Relaxed surfaces of WSSe (R3m)

Miller indices refer to the conventional cell with roughly a = 3.2 Å, c = 19.2 Å. A slab's termination, or an adsorbate's site, needn't be the most stable one. Unless it was free, the lattice is the bulk crystal's, which may come from another functional.

A (0001) slab (2 S, 2 Se and 2 W atoms), relaxed in r2SCAN+rVV10 with the first 2 atoms held:
6
Lattice="3.2355 0 0 -1.6178 2.802 0 0 0 24.3516" pbc="T T F"
Se 0 0 10.597
S 0 1.868 13.755
S 0 0 7.371
W 0 1.868 8.899
W 1.618 0.934 15.283
Se 0 1.868 16.98

A (11-20) slab (10 S, 10 Se and 10 W atoms), relaxed in r2SCAN+rVV10:
30
Lattice="5.6041 0 0 1.868 6.3845 0 0 0 29.2998" pbc="T T F"
Se 3.756 1.547 7.109
S 5.661 4.696 7.395
W 7.276 6.241 7.725
Se 0.982 1.736 8.912
W 4.591 6.336 8.882
S 2.867 4.729 9.104
Se 3.738 1.663 10.507
W 0.063 0.015 10.595
S 5.608 4.928 10.621
W 2.798 0.066 12.233
Se 0.934 1.77 12.194
S 2.814 4.916 12.269
W 5.612 0.089 13.845
Se 3.74 1.787 13.822
S 5.615 4.942 13.845
W 2.81 0.089 15.454
Se 0.938 1.787 15.478
S 2.813 4.942 15.455
S 5.616 4.916 17.031
W 5.6 0.066 17.067
Se 3.736 1.77 17.106
W 2.865 0.015 18.705
S 2.806 4.928 18.678
Se 0.936 1.663 18.793
S 5.669 4.729 20.196
Se 3.784 1.736 20.388
W 7.393 6.336 20.418
W 4.474 6.241 21.575
S 2.859 4.696 21.905
Se 0.954 1.547 22.191

A (1 0 -1 10) slab (10 S, 10 Se and 10 W atoms), relaxed in r2SCAN+rVV10 with the first 12 atoms held:
30
Lattice="3.2355 0 0 0 11.3137 0 0 0 30.054" pbc="T T F"
Se 1.618 0.185 12.114
W 1.618 8.997 12.463
S 0 7.364 13.197
Se 0 2.498 13.695
W 0 11.31 14.044
S 1.618 9.677 14.778
Se 1.618 4.811 15.276
W 1.618 2.31 15.625
S 0 0.677 16.359
Se 0 7.124 16.857
W 0 4.623 17.206
S 1.618 2.99 17.94
Se 0 4.31 7.383
S 1.618 0.322 8.035
W 0 1.985 8.158
Se 1.618 6.807 8.93
W 1.618 4.323 9.371
S 0 2.719 10.288
Se 0 9.18 10.526
W 0 6.682 10.878
S 1.618 5.084 11.663
Se 1.618 9.44 18.498
W 1.618 6.922 18.788
S 0 5.284 19.518
Se 0 0.477 20.227
W 0 9.192 20.42
S 1.618 7.539 21.107
W 1.618 -0.001 22.077
S 0 9.728 22.825
Se 1.618 1.785 23.508

A (0 1 -1 11) slab (10 S, 10 Se and 10 W atoms), relaxed in r2SCAN+rVV10 with the first 15 atoms held:
30
Lattice="3.2355 0 0 1.6178 12.0963 0 0 0 30.7914" pbc="T T F"
S 3.236 7.517 11.807
W 3.236 9.91 12.118
Se 1.618 11.6 13.069
S 1.618 5.137 13.286
W 1.618 7.53 13.597
Se 3.236 9.22 14.548
S 3.236 2.757 14.765
W 3.236 5.15 15.076
Se 1.618 6.84 16.027
S 1.618 0.377 16.244
W 1.618 2.77 16.555
Se 3.236 4.46 17.506
S 1.618 10.093 17.723
W 3.236 0.39 18.034
Se 1.618 2.08 18.985
S 3.236 2.469 7.314
S 1.618 0.081 8.851
W 1.618 2.466 9.061
Se 3.236 4.29 9.718
S 1.618 9.882 10.334
W 3.236 0.179 10.637
Se 1.618 1.919 11.525
S 3.236 7.732 19.19
W 3.236 10.118 19.517
S 1.618 5.119 20.541
Se 1.618 11.804 20.469
W 1.618 7.665 21.017
Se 3.236 9.387 21.958
W 3.236 5.727 22.111
Se 1.618 6.803 23.633

A (0 1 -1 11) slab (10 S, 10 Se and 10 W atoms), relaxed in r2SCAN+rVV10 with the first 15 atoms held:
30
Lattice="3.2355 0 0 1.6178 12.0963 0 0 0 30.7914" pbc="T T F"
S 3.236 7.517 11.807
W 3.236 9.91 12.118
Se 1.618 11.6 13.069
S 1.618 5.137 13.286
W 1.618 7.53 13.597
Se 3.236 9.22 14.548
S 3.236 2.757 14.765
W 3.236 5.15 15.076
Se 1.618 6.84 16.027
S 1.618 0.377 16.244
W 1.618 2.77 16.555
Se 3.236 4.46 17.506
S 1.618 10.093 17.723
W 3.236 0.39 18.034
Se 1.618 2.08 18.985
S 3.236 2.48 7.329
S 1.618 0.085 8.851
W 1.618 2.466 9.075
Se 3.236 4.286 9.743
S 1.618 9.883 10.333
W 3.236 0.181 10.638
Se 1.618 1.918 11.534
S 3.236 7.729 19.201
W 3.236 10.114 19.514
S 1.618 5.185 20.506
Se 1.618 11.797 20.468
W 1.618 7.649 21.014
Se 3.236 9.37 21.947
W 3.236 5.625 22.152
Se 1.618 6.844 23.58
